Relaxed structures from a DFT study of BMe3 adsorbed on bare α-Al2O3(0001)

They can include metastable forms and reference structures, such as a clean host or a free molecule. Learned potentials proposed many of the starting structures, and made any amorphous part.

A slab (Al56BC3H9O84), relaxed in r2SCAN+rVV10 with the first 35 atoms held:
153
Lattice="12.5758 0 0 -6.2879 10.891 0 0 0 28" pbc="T T F"
Al 0.001 0 5
Al 8.085 1.556 5
Al 3.594 3.112 5
Al -0.897 4.668 5
Al 7.187 6.224 5
Al 2.696 7.78 5
Al -1.796 9.335 5
O 11.002 0.59 5.137
O 1.299 1.069 5.137
O 3.871 1.453 5.137
O 6.511 2.146 5.137
O 9.383 2.625 5.137
O -0.621 3.009 5.137
O 2.019 3.702 5.137
O 4.892 4.181 5.137
O 7.464 4.565 5.137
O -2.472 5.258 5.137
O 0.401 5.737 5.137
O 2.972 6.121 5.137
O 5.612 6.814 5.137
O -4.091 7.293 5.137
O -1.519 7.677 5.137
O 1.121 8.369 5.137
O 3.994 8.848 5.137
O 6.565 9.233 5.137
O -3.37 9.925 5.137
O -0.498 10.404 5.137
O 2.074 10.789 5.137
Al 5.391 1.038 6.002
Al 0.899 2.594 6.002
Al 8.984 4.149 6.002
Al 4.492 5.705 6.002
Al 0.001 7.261 6.002
Al -4.49 8.817 6.002
Al 3.594 10.373 6.002
Al 2.696 0.521 6.283
Al 10.78 2.075 6.285
Al 6.289 3.63 6.285
Al 1.796 5.186 6.284
Al -2.694 6.742 6.282
Al 5.391 8.299 6.283
Al 0.899 9.856 6.284
O 4.278 0.065 7.283
O 6.793 0.56 7.279
O 9.593 0.935 7.286
O -0.214 1.617 7.281
O 2.299 2.12 7.281
O 5.099 2.489 7.289
O 7.871 3.176 7.279
O 10.383 3.675 7.276
O 0.617 4.046 7.286
O 3.374 4.731 7.284
O 5.892 5.229 7.281
O 8.696 5.602 7.28
O -1.111 6.284 7.28
O 1.406 6.786 7.284
O 4.203 7.158 7.285
O 6.972 7.838 7.279
O -3.087 8.336 7.277
O -0.284 8.709 7.279
O 2.48 9.4 7.284
O 4.993 9.898 7.279
O -4.776 10.267 7.276
Al 8.081 1.56 8.178
Al 3.587 3.113 8.173
Al -0.898 4.665 8.171
Al 7.189 6.222 8.175
Al 2.696 7.784 8.18
Al -1.79 9.332 8.168
Al -6.283 10.888 8.167
Al 5.39 1.036 8.599
Al 0.892 2.595 8.608
Al 8.987 4.149 8.58
Al 4.491 5.707 8.578
Al 0.005 7.258 8.581
Al -4.493 8.811 8.578
Al 3.595 10.38 8.584
O 8.376 0.107 9.49
O 11.182 0.487 9.48
O 1.131 0.978 9.47
O 3.846 1.661 9.489
O 6.696 2.035 9.46
O 9.202 2.539 9.486
O -0.629 3.227 9.456
O 2.2 3.562 9.513
O 4.7 4.092 9.471
O 7.476 4.773 9.474
O -2.303 5.147 9.48
O 0.222 5.645 9.473
O 2.989 6.321 9.491
O 5.783 6.701 9.482
O 8.3 7.2 9.478
O -1.5 7.878 9.48
O 1.295 8.255 9.486
O 3.809 8.762 9.481
O 6.568 9.441 9.454
O -3.181 9.8 9.45
O -0.676 10.301 9.467
Al 2.705 0.477 10.418
Al 10.799 2.086 10.481
Al 6.29 3.624 10.454
Al 1.792 5.173 10.482
Al -2.691 6.743 10.474
Al 5.398 8.312 10.471
Al 0.895 9.866 10.484
Al 0.011 0.03 10.741
Al -0.89 4.662 10.743
Al -1.782 9.34 10.748
Al 8.082 1.559 10.764
Al 3.588 3.105 10.757
Al 7.188 6.224 10.758
Al 2.694 7.785 10.763
O -4.747 10.456 11.529
O 6.948 0.463 11.636
O 9.614 1.148 11.625
O -0.359 1.551 11.62
O 5.123 2.681 11.551
O 7.684 3.085 11.623
O -2.006 3.564 11.635
O 0.625 4.24 11.587
O 3.198 4.622 11.64
O 6.065 5.11 11.614
O 8.708 5.812 11.622
O -1.293 6.188 11.617
O 1.581 6.668 11.63
O 4.219 7.376 11.621
O 6.79 7.751 11.624
O -2.907 8.235 11.62
O -0.273 8.924 11.629
O 2.299 9.313 11.627
O 5.187 9.802 11.619
O -2.187 10.875 11.589
Al 8.989 4.151 11.737
Al 4.491 5.712 11.706
Al 0.003 7.261 11.738
Al 3.605 10.378 11.746
O 2.484 1.987 11.834
Al -4.484 8.811 11.781
Al 5.381 1.05 11.917
Al 0.861 2.64 12.102
B 2.575 1.802 13.494
H 1.071 0.086 13.849
H 4.482 3.107 13.787
H -3.518 10.457 13.762
H 4.785 1.355 13.921
H 0.363 2.887 14.038
H 1.737 4.016 13.959
C 2.1 0.371 14.076
C 4.031 2.165 14.09
C 1.475 2.967 14.111
H 2.179 0.435 15.168
H 3.964 2.148 15.182
H 1.59 2.728 15.166

A slab (Al56BC3H9O84), relaxed in r2SCAN+rVV10 with the first 35 atoms held:
153
Lattice="12.5758 0 0 -6.2879 10.891 0 0 0 28" pbc="T T F"
Al 0.001 0 5
Al 8.085 1.556 5
Al 3.594 3.112 5
Al -0.897 4.668 5
Al 7.187 6.224 5
Al 2.696 7.78 5
Al -1.796 9.335 5
O 11.002 0.59 5.137
O 1.299 1.069 5.137
O 3.871 1.453 5.137
O 6.511 2.146 5.137
O 9.383 2.625 5.137
O -0.621 3.009 5.137
O 2.019 3.702 5.137
O 4.892 4.181 5.137
O 7.464 4.565 5.137
O -2.472 5.258 5.137
O 0.401 5.737 5.137
O 2.972 6.121 5.137
O 5.612 6.814 5.137
O -4.091 7.293 5.137
O -1.519 7.677 5.137
O 1.121 8.369 5.137
O 3.994 8.848 5.137
O 6.565 9.233 5.137
O -3.37 9.925 5.137
O -0.498 10.404 5.137
O 2.074 10.789 5.137
Al 5.391 1.038 6.002
Al 0.899 2.594 6.002
Al 8.984 4.149 6.002
Al 4.492 5.705 6.002
Al 0.001 7.261 6.002
Al -4.49 8.817 6.002
Al 3.594 10.373 6.002
Al 2.696 0.522 6.282
Al 10.78 2.075 6.285
Al 6.289 3.63 6.285
Al 1.796 5.187 6.284
Al -2.693 6.74 6.282
Al 5.389 8.298 6.282
Al 0.9 9.855 6.283
O 4.274 0.065 7.284
O 6.793 0.561 7.28
O 9.593 0.935 7.285
O -0.212 1.618 7.285
O 2.3 2.118 7.28
O 5.099 2.485 7.285
O 7.87 3.177 7.281
O 10.382 3.675 7.277
O 0.615 4.047 7.285
O 3.376 4.732 7.282
O 5.893 5.23 7.28
O 8.694 5.603 7.282
O -1.112 6.283 7.283
O 1.402 6.786 7.281
O 4.206 7.16 7.28
O 6.972 7.841 7.282
O -3.087 8.336 7.275
O -0.285 8.709 7.274
O 2.482 9.4 7.284
O 4.998 9.896 7.281
O -4.779 10.267 7.278
Al 0.003 0 8.17
Al 8.081 1.561 8.179
Al 3.589 3.115 8.169
Al -0.9 4.664 8.177
Al 7.184 6.22 8.177
Al 2.697 7.781 8.177
Al -1.788 9.331 8.16
Al 5.39 1.038 8.599
Al 0.896 2.6 8.609
Al 8.985 4.151 8.582
Al 4.489 5.708 8.588
Al 0.007 7.257 8.582
Al -4.493 8.806 8.568
Al 3.594 10.38 8.582
O 8.373 0.109 9.487
O 11.186 0.482 9.47
O 1.143 0.979 9.483
O 3.848 1.671 9.49
O 6.69 2.036 9.469
O 9.2 2.539 9.483
O -0.625 3.232 9.458
O 2.199 3.57 9.499
O 4.716 4.079 9.459
O 7.475 4.774 9.48
O -2.303 5.146 9.483
O 0.222 5.642 9.483
O 2.979 6.343 9.466
O 5.785 6.705 9.481
O 8.301 7.202 9.48
O -1.503 7.877 9.475
O 1.292 8.261 9.482
O 3.814 8.769 9.484
O 6.592 9.445 9.485
O -3.2 9.795 9.453
O -0.677 10.295 9.451
Al 2.712 0.483 10.406
Al 10.793 2.087 10.468
Al 6.288 3.626 10.47
Al 1.795 5.18 10.476
Al -2.688 6.739 10.476
Al 5.394 8.312 10.476
Al 0.893 9.866 10.479
Al 3.602 3.135 10.747
Al -1.78 9.333 10.731
Al 0.016 0.033 10.751
Al 8.075 1.558 10.766
Al -0.879 4.657 10.761
Al 7.188 6.227 10.759
Al 2.693 7.783 10.757
O 3.217 4.682 11.549
O -2.19 10.881 11.526
O 6.937 0.462 11.633
O 9.61 1.146 11.619
O -0.374 1.559 11.579
O 5.115 2.69 11.605
O 7.684 3.086 11.626
O -2.009 3.562 11.636
O 0.633 4.232 11.631
O 6.068 5.119 11.626
O 8.709 5.814 11.623
O -1.291 6.189 11.622
O 1.577 6.673 11.628
O 4.217 7.387 11.629
O 6.79 7.759 11.621
O -2.91 8.242 11.611
O -0.279 8.927 11.627
O 2.295 9.313 11.622
O 5.188 9.807 11.623
O -4.74 10.51 11.617
Al 8.988 4.153 11.737
Al -4.488 8.834 11.707
Al 3.601 10.377 11.736
Al 4.506 5.733 11.79
Al 0.002 7.265 11.751
Al 5.367 1.043 11.918
O 2.523 2.111 11.872
Al 0.849 2.612 12.116
B 2.69 2.155 13.515
H 4.238 3.787 13.785
H -2.924 10.84 13.781
H 4.699 1.123 13.923
H 2.585 4.432 13.867
H 0.65 0.949 13.968
C 3.605 0.96 14.1
C 1.102 1.931 14.124
H 0.28 2.684 14.05
C 3.212 3.57 14.101
H 3.571 1.002 15.194
H 1.334 2.039 15.182
H 3.239 3.474 15.194

A slab (Al56BC3H9O84), relaxed in r2SCAN+rVV10 with the first 35 atoms held:
153
Lattice="12.5758 0 0 -6.2879 10.891 0 0 0 28" pbc="T T F"
Al 0.001 0 5
Al 8.085 1.556 5
Al 3.594 3.112 5
Al -0.897 4.668 5
Al 7.187 6.224 5
Al 2.696 7.78 5
Al -1.796 9.335 5
O 11.002 0.59 5.137
O 1.299 1.069 5.137
O 3.871 1.453 5.137
O 6.511 2.146 5.137
O 9.383 2.625 5.137
O -0.621 3.009 5.137
O 2.019 3.702 5.137
O 4.892 4.181 5.137
O 7.464 4.565 5.137
O -2.472 5.258 5.137
O 0.401 5.737 5.137
O 2.972 6.121 5.137
O 5.612 6.814 5.137
O -4.091 7.293 5.137
O -1.519 7.677 5.137
O 1.121 8.369 5.137
O 3.994 8.848 5.137
O 6.565 9.233 5.137
O -3.37 9.925 5.137
O -0.498 10.404 5.137
O 2.074 10.789 5.137
Al 5.391 1.038 6.002
Al 0.899 2.594 6.002
Al 8.984 4.149 6.002
Al 4.492 5.705 6.002
Al 0.001 7.261 6.002
Al -4.49 8.817 6.002
Al 3.594 10.373 6.002
Al 2.696 0.519 6.284
Al 10.78 2.075 6.284
Al 6.289 3.631 6.284
Al 1.797 5.188 6.284
Al -2.693 6.742 6.284
Al 5.39 8.299 6.284
Al 0.898 9.853 6.283
O 4.276 0.061 7.283
O 6.792 0.562 7.282
O 9.595 0.936 7.282
O -0.215 1.617 7.282
O 2.3 2.116 7.282
O 5.103 2.491 7.282
O 7.871 3.175 7.283
O 10.386 3.673 7.283
O 0.612 4.042 7.278
O 3.379 4.729 7.284
O 5.894 5.228 7.284
O 8.695 5.603 7.284
O -1.114 6.286 7.281
O 1.404 6.783 7.279
O 4.204 7.156 7.281
O 6.971 7.841 7.284
O -3.092 8.34 7.279
O -0.287 8.713 7.278
O 2.483 9.401 7.277
O 4.997 9.897 7.282
O -4.779 10.269 7.282
Al 0.001 0.002 8.178
Al 8.085 1.557 8.176
Al 3.593 3.11 8.178
Al -0.893 4.67 8.175
Al 7.186 6.224 8.179
Al 2.692 7.783 8.171
Al -1.794 9.331 8.172
Al 5.39 1.037 8.586
Al 0.899 2.595 8.581
Al 8.986 4.152 8.581
Al 4.489 5.705 8.581
Al 0.002 7.259 8.601
Al -4.49 8.817 8.578
Al 3.595 10.373 8.582
O 8.374 0.109 9.475
O 11.174 0.476 9.482
O 1.114 0.978 9.479
O 3.881 1.663 9.475
O 6.684 2.034 9.479
O 9.199 2.536 9.483
O -0.607 3.213 9.482
O 2.188 3.588 9.484
O 4.707 4.09 9.485
O 7.479 4.772 9.484
O -2.3 5.146 9.48
O 0.216 5.628 9.462
O 2.982 6.326 9.481
O 5.783 6.697 9.482
O 8.303 7.207 9.488
O -1.514 7.893 9.47
O 1.304 8.263 9.458
O 3.813 8.755 9.473
O 6.579 9.438 9.482
O -3.202 9.809 9.481
O -0.679 10.306 9.475
Al 2.699 0.519 10.47
Al 10.781 2.079 10.478
Al 6.287 3.628 10.479
Al 1.785 5.197 10.479
Al -2.677 6.747 10.477
Al 5.384 8.298 10.476
Al 0.9 9.846 10.46
Al 2.678 7.777 10.748
Al -1.781 9.328 10.75
Al 0.001 0.001 10.76
Al 8.082 1.554 10.757
Al 3.591 3.114 10.76
Al -0.891 4.682 10.755
Al 7.19 6.223 10.762
O 6.962 0.444 11.623
O 9.602 1.142 11.626
O -0.4 1.524 11.625
O 2.475 2.002 11.624
O 5.111 2.693 11.629
O 7.684 3.079 11.626
O -2.012 3.566 11.622
O 0.62 4.258 11.633
O 3.188 4.64 11.625
O 6.067 5.115 11.624
O 8.714 5.813 11.627
O -1.281 6.207 11.608
O 1.55 6.684 11.616
O 4.203 7.368 11.622
O 6.783 7.747 11.623
O -2.903 8.232 11.639
O -0.262 8.914 11.634
O 2.296 9.308 11.598
O 5.17 9.783 11.625
O -4.764 10.477 11.621
O -2.192 10.858 11.603
Al 0.899 2.596 11.735
Al 8.985 4.15 11.73
Al 4.49 5.708 11.731
Al -4.488 8.815 11.708
Al 3.595 10.374 11.749
Al 5.389 1.035 11.791
Al -0.005 7.264 11.994
H -1.214 7.325 13.878
H -1.917 9.978 13.899
H 0.573 6.905 13.95
H 1.818 10.564 14.07
H 2.371 8.868 14.222
C -0.227 7.6 14.278
B 0.134 9.153 14.299
H 5.565 0.33 14.375
C 1.618 9.593 14.531
C -1.034 10.176 14.507
H -0.3 7.303 15.332
H 1.728 9.745 15.616
H -1.355 10.109 15.556

A slab (Al56BC3H9O84), relaxed in r2SCAN+rVV10 with the first 35 atoms held:
153
Lattice="12.5758 0 0 -6.2879 10.891 0 0 0 28" pbc="T T F"
Al 0.001 0 5
Al 8.085 1.556 5
Al 3.594 3.112 5
Al -0.897 4.668 5
Al 7.187 6.224 5
Al 2.696 7.78 5
Al -1.796 9.335 5
O 11.002 0.59 5.137
O 1.299 1.069 5.137
O 3.871 1.453 5.137
O 6.511 2.146 5.137
O 9.383 2.625 5.137
O -0.621 3.009 5.137
O 2.019 3.702 5.137
O 4.892 4.181 5.137
O 7.464 4.565 5.137
O -2.472 5.258 5.137
O 0.401 5.737 5.137
O 2.972 6.121 5.137
O 5.612 6.814 5.137
O -4.091 7.293 5.137
O -1.519 7.677 5.137
O 1.121 8.369 5.137
O 3.994 8.848 5.137
O 6.565 9.233 5.137
O -3.37 9.925 5.137
O -0.498 10.404 5.137
O 2.074 10.789 5.137
Al 5.391 1.038 6.002
Al 0.899 2.594 6.002
Al 8.984 4.149 6.002
Al 4.492 5.705 6.002
Al 0.001 7.261 6.002
Al -4.49 8.817 6.002
Al 3.594 10.373 6.002
Al 2.695 0.518 6.283
Al 10.78 2.075 6.284
Al 6.289 3.631 6.284
Al 1.797 5.186 6.284
Al -2.695 6.743 6.284
Al 5.392 8.298 6.284
Al 0.898 9.854 6.283
O 4.28 0.066 7.277
O 6.794 0.562 7.281
O 9.593 0.934 7.282
O -0.215 1.617 7.283
O 2.301 2.118 7.282
O 5.104 2.492 7.282
O 7.87 3.173 7.282
O 10.385 3.672 7.282
O 0.611 4.046 7.282
O 3.38 4.731 7.282
O 5.895 5.23 7.283
O 8.696 5.598 7.278
O -1.112 6.284 7.283
O 1.403 6.784 7.284
O 4.203 7.158 7.284
O 6.97 7.842 7.281
O -3.088 8.338 7.279
O -0.287 8.712 7.281
O 2.48 9.397 7.284
O 4.992 9.896 7.279
O -4.778 10.269 7.278
Al 8.085 1.558 8.178
Al 3.594 3.113 8.175
Al -0.898 4.666 8.178
Al 7.192 6.226 8.175
Al 2.695 7.779 8.179
Al -1.799 9.339 8.171
Al -6.286 10.887 8.172
Al 5.391 1.038 8.582
Al 0.899 2.592 8.585
Al 8.983 4.151 8.581
Al 4.496 5.708 8.581
Al -0.002 7.261 8.581
Al -4.489 8.815 8.601
Al 3.594 10.373 8.579
O 8.376 0.103 9.482
O 11.171 0.473 9.481
O 1.118 0.971 9.475
O 3.882 1.664 9.475
O 6.683 2.032 9.481
O 9.198 2.534 9.479
O -0.61 3.219 9.475
O 2.193 3.59 9.479
O 4.708 4.092 9.483
O 7.478 4.769 9.482
O -2.302 5.144 9.483
O 0.216 5.646 9.485
O 2.988 6.328 9.484
O 5.785 6.702 9.481
O 8.301 7.184 9.462
O -1.509 7.882 9.48
O 1.292 8.253 9.482
O 3.811 8.762 9.488
O 6.571 9.449 9.47
O -3.187 9.819 9.458
O -0.678 10.311 9.473
Al 2.697 0.51 10.46
Al 10.783 2.075 10.47
Al 6.29 3.635 10.478
Al 1.797 5.184 10.479
Al -2.706 6.753 10.477
Al 5.408 8.303 10.478
Al 0.893 9.854 10.476
Al -1.812 9.333 10.746
Al -6.272 10.884 10.75
Al 8.085 1.557 10.76
Al 3.591 3.11 10.757
Al -0.9 4.67 10.76
Al 7.194 6.238 10.755
Al 2.699 7.779 10.762
O 6.966 0.447 11.625
O 9.608 1.142 11.621
O -0.395 1.523 11.603
O 2.471 2 11.623
O 5.111 2.698 11.626
O 7.684 3.08 11.625
O -2.016 3.558 11.624
O 0.62 4.249 11.628
O 3.193 4.634 11.625
O 6.073 5.122 11.622
O 8.706 5.814 11.633
O -1.303 6.196 11.625
O 1.576 6.671 11.624
O 4.223 7.369 11.627
O 6.805 7.764 11.61
O -2.939 8.239 11.613
O -0.288 8.924 11.622
O 2.292 9.303 11.623
O 5.182 9.788 11.639
O -4.753 10.47 11.633
O -2.195 10.863 11.599
Al 8.983 4.152 11.735
Al 4.494 5.706 11.73
Al -0.001 7.264 11.731
Al 3.596 10.371 11.709
Al 5.391 1.038 11.751
Al 0.898 2.591 11.788
Al -4.494 8.82 11.993
H -0.118 0.611 13.896
H -3.847 8.496 13.937
H 6.928 8.867 13.895
H 3.597 1.275 14.047
C -4.662 9.163 14.284
H -2.097 10.489 14.256
B -4.341 10.724 14.31
H 1.036 1.881 14.398
C 3.418 0.315 14.538
C 0.753 0.826 14.515
H -4.716 8.853 15.336
H 3.52 0.506 15.617
H 0.422 0.738 15.56

The free adsorbate (BC3H9), relaxed in r2SCAN+rVV10:
13
BC3H9
B -0.003 -0.001 -0.002
C 1.53 0.319 -0.081
H 1.832 0.776 0.87
H 1.739 1.087 -0.832
H 2.182 -0.537 -0.26
C -0.493 -1.49 0.017
H -0.081 -1.987 0.904
H -1.574 -1.631 0.025
H -0.072 -2.047 -0.827
C -1.042 1.17 0.061
H -1.824 0.988 0.804
H -1.573 1.191 -0.901
H -0.621 2.164 0.221
